Relaxed structures: Ag2HgSiS4

In Ag2HgSiS4, one Hg atom in 4 was replaced by Ga, In or Sb. All runs used one cell of 32 atoms, in which the atoms and the lattice relaxed.

Ag2HgSiS4 (I-42m), relaxed in r2SCAN+D3(BJ)-ATM:
{"group": "I-42m", "cell": {"a": 5.545, "c": 11.511}, "sites": [["Ag", "4d", 0, 0.5, 0.25], ["Hg", "2a", 0, 0, 0], ["S", "8i", 0.2158, 0.2158, 0.613], ["Si", "2b", 0, 0, 0.5]]}

Ag2HgSiS4 (I-42m), relaxed in HSEsol:
{"group": "I-42m", "cell": {"a": 5.498, "c": 11.493}, "sites": [["Ag", "4d", 0, 0.5, 0.25], ["Hg", "2a", 0, 0, 0], ["S", "8i", 0.2173, 0.2173, 0.6128], ["Si", "2b", 0, 0, 0.5]]}

Ag2HgSiS4 (I-42m), relaxed in HSE06:
{"group": "I-42m", "cell": {"a": 5.559, "c": 11.699}, "sites": [["Ag", "4d", 0, 0.5, 0.25], ["Hg", "2a", 0, 0, 0], ["S", "8i", 0.2159, 0.2159, 0.6112], ["Si", "2b", 0, 0, 0.5]]}

Ga substituting for Hg in Ag2HgSiS4 (I-42m), 1 in 4, spin-polarized, relaxed in r2SCAN:
{"group": "I-4m2", "cell": {"a": 7.863, "c": 23.055}, "sites": [["Ag", "16j", 0.2421, 0.2475, 0.1244], ["Ga", "2a", 0, 0, 0], ["Hg", "2b", 0, 0, 0.5], ["Hg", "2c", 0, 0.5, 0.25], ["Hg", "2d", 0, 0.5, 0.75], ["S", "8i", 0, 0.2145, 0.8056], ["S", "8i", 0, 0.2166, 0.3077], ["S", "8i", 0, 0.277, 0.0522], ["S", "8i", 0, 0.2834, 0.5579], ["Si", "4e", 0, 0, 0.2514], ["Si", "4f", 0, 0.5, 0.5021]]}

Ga substituting for Hg in Ag2HgSiS4 (I-42m), 1 in 4, spin-polarized, relaxed in PBEsol:
{"group": "I-4m2", "cell": {"a": 7.832, "c": 22.497}, "sites": [["Ag", "16j", 0.2434, 0.2472, 0.1242], ["Ga", "2a", 0, 0, 0], ["Hg", "2b", 0, 0, 0.5], ["Hg", "2c", 0, 0.5, 0.25], ["Hg", "2d", 0, 0.5, 0.75], ["S", "8i", 0, 0.2164, 0.8069], ["S", "8i", 0, 0.2188, 0.3092], ["S", "8i", 0, 0.2751, 0.0539], ["S", "8i", 0, 0.2817, 0.5589], ["Si", "4e", 0, 0, 0.2516], ["Si", "4f", 0, 0.5, 0.5017]]}

Ga substituting for Hg in Ag2HgSiS4 (I-42m), 1 in 4, spin-polarized, relaxed in r2SCAN+D3(BJ)-ATM:
{"group": "I-4m2", "cell": {"a": 7.83, "c": 22.943}, "sites": [["Ag", "16j", 0.2413, 0.2474, 0.1243], ["Ga", "2a", 0, 0, 0], ["Hg", "2b", 0, 0, 0.5], ["Hg", "2c", 0, 0.5, 0.25], ["Hg", "2d", 0, 0.5, 0.75], ["S", "8i", 0, 0.2148, 0.8056], ["S", "8i", 0, 0.217, 0.3079], ["S", "8i", 0, 0.2763, 0.0521], ["S", "8i", 0, 0.283, 0.5582], ["Si", "4e", 0, 0, 0.2516], ["Si", "4f", 0, 0.5, 0.5023]]}

Ga substituting for Hg in Ag2HgSiS4 (I-42m), 1 in 4, spin-polarized, relaxed in HSEsol:
{"group": "I-4m2", "cell": {"a": 7.779, "c": 22.847}, "sites": [["Ag", "16j", 0.2437, 0.2476, 0.1243], ["Ga", "2a", 0, 0, 0], ["Hg", "2b", 0, 0, 0.5], ["Hg", "2c", 0, 0.5, 0.25], ["Hg", "2d", 0, 0.5, 0.75], ["S", "8i", 0, 0.2164, 0.8057], ["S", "8i", 0, 0.2183, 0.3077], ["S", "8i", 0, 0.2756, 0.053], ["S", "8i", 0, 0.2819, 0.5574], ["Si", "4e", 0, 0, 0.2513], ["Si", "4f", 0, 0.5, 0.5012]]}

Ga substituting for Hg in Ag2HgSiS4 (I-42m), 1 in 4, spin-polarized, relaxed in HSE06:
{"group": "I-4m2", "cell": {"a": 7.862, "c": 23.292}, "sites": [["Ag", "16j", 0.2445, 0.248, 0.1244], ["Ga", "2a", 0, 0, 0], ["Hg", "2b", 0, 0, 0.5], ["Hg", "2c", 0, 0.5, 0.25], ["Hg", "2d", 0, 0.5, 0.75], ["S", "8i", 0, 0.2152, 0.8051], ["S", "8i", 0, 0.2167, 0.3066], ["S", "8i", 0, 0.278, 0.0526], ["S", "8i", 0, 0.2834, 0.5565], ["Si", "4e", 0, 0, 0.251], ["Si", "4f", 0, 0.5, 0.5011]]}

In substituting for Hg in Ag2HgSiS4 (I-42m), 1 in 4, spin-polarized, relaxed in r2SCAN:
{"group": "I-4m2", "cell": {"a": 7.974, "c": 22.764}, "sites": [["Ag", "16j", 0.2484, 0.251, 0.8743], ["Hg", "2b", 0, 0, 0.5], ["Hg", "2c", 0, 0.5, 0.25], ["Hg", "2d", 0, 0.5, 0.75], ["In", "2a", 0, 0, 0], ["S", "8i", 0, 0.2139, 0.8061], ["S", "8i", 0, 0.2146, 0.307], ["S", "8i", 0, 0.2859, 0.5568], ["S", "8i", 0, 0.2866, 0.0568], ["Si", "4e", 0, 0, 0.2506], ["Si", "4f", 0, 0.5, 0.5009]]}

In substituting for Hg in Ag2HgSiS4 (I-42m), 1 in 4, spin-polarized, relaxed in PBEsol:
{"group": "I-4m2", "cell": {"a": 7.933, "c": 22.251}, "sites": [["Ag", "16j", 0.2483, 0.2508, 0.8745], ["Hg", "2b", 0, 0, 0.5], ["Hg", "2c", 0, 0.5, 0.25], ["Hg", "2d", 0, 0.5, 0.75], ["In", "2a", 0, 0, 0], ["S", "8i", 0, 0.2161, 0.8074], ["S", "8i", 0, 0.2169, 0.3084], ["S", "8i", 0, 0.2835, 0.5581], ["S", "8i", 0, 0.2855, 0.0585], ["Si", "4e", 0, 0, 0.2506], ["Si", "4f", 0, 0.5, 0.5009]]}

In substituting for Hg in Ag2HgSiS4 (I-42m), 1 in 4, spin-polarized, relaxed in r2SCAN+D3(BJ)-ATM:
{"group": "I-4m2", "cell": {"a": 7.944, "c": 22.637}, "sites": [["Ag", "16j", 0.2484, 0.2509, 0.8744], ["Hg", "2b", 0, 0, 0.5], ["Hg", "2c", 0, 0.5, 0.25], ["Hg", "2d", 0, 0.5, 0.75], ["In", "2a", 0, 0, 0], ["S", "8i", 0, 0.2142, 0.8063], ["S", "8i", 0, 0.215, 0.3072], ["S", "8i", 0, 0.2855, 0.557], ["S", "8i", 0, 0.2863, 0.057], ["Si", "4e", 0, 0, 0.2506], ["Si", "4f", 0, 0.5, 0.5009]]}

Sb substituting for Hg in Ag2HgSiS4 (I-42m), 1 in 4, spin-polarized, relaxed in r2SCAN:
{"group": "I-4m2", "cell": {"a": 8.093, "c": 22.284}, "sites": [["Ag", "16j", 0.2466, 0.2491, 0.8744], ["Hg", "2b", 0, 0, 0.5], ["Hg", "2c", 0, 0.5, 0.25], ["Hg", "2d", 0, 0.5, 0.75], ["S", "8i", 0, 0.2132, 0.806], ["S", "8i", 0, 0.2144, 0.3076], ["S", "8i", 0, 0.2858, 0.5578], ["S", "8i", 0, 0.2935, 0.0572], ["Sb", "2a", 0, 0, 0], ["Si", "4e", 0, 0, 0.2511], ["Si", "4f", 0, 0.5, 0.502]]}

Sb substituting for Hg in Ag2HgSiS4 (I-42m), 1 in 4, spin-polarized, relaxed in PBEsol:
{"group": "I-4m2", "cell": {"a": 8.044, "c": 21.783}, "sites": [["Ag", "16j", 0.2463, 0.2497, 0.8744], ["Hg", "2b", 0, 0, 0.5], ["Hg", "2c", 0, 0.5, 0.25], ["Hg", "2d", 0, 0.5, 0.75], ["S", "8i", 0, 0.2152, 0.8072], ["S", "8i", 0, 0.2166, 0.309], ["S", "8i", 0, 0.2834, 0.5589], ["S", "8i", 0, 0.2916, 0.0592], ["Sb", "2a", 0, 0, 0], ["Si", "4e", 0, 0, 0.2513], ["Si", "4f", 0, 0.5, 0.5018]]}

Sb substituting for Hg in Ag2HgSiS4 (I-42m), 1 in 4, spin-polarized, relaxed in r2SCAN+D3(BJ)-ATM:
{"group": "I-4m2", "cell": {"a": 8.067, "c": 22.12}, "sites": [["Ag", "16j", 0.2465, 0.2488, 0.8745], ["Hg", "2b", 0, 0, 0.5], ["Hg", "2c", 0, 0.5, 0.25], ["Hg", "2d", 0, 0.5, 0.75], ["S", "8i", 0, 0.2135, 0.8061], ["S", "8i", 0, 0.2149, 0.3078], ["S", "8i", 0, 0.2853, 0.558], ["S", "8i", 0, 0.2933, 0.0574], ["Sb", "2a", 0, 0, 0], ["Si", "4e", 0, 0, 0.2512], ["Si", "4f", 0, 0.5, 0.502]]}
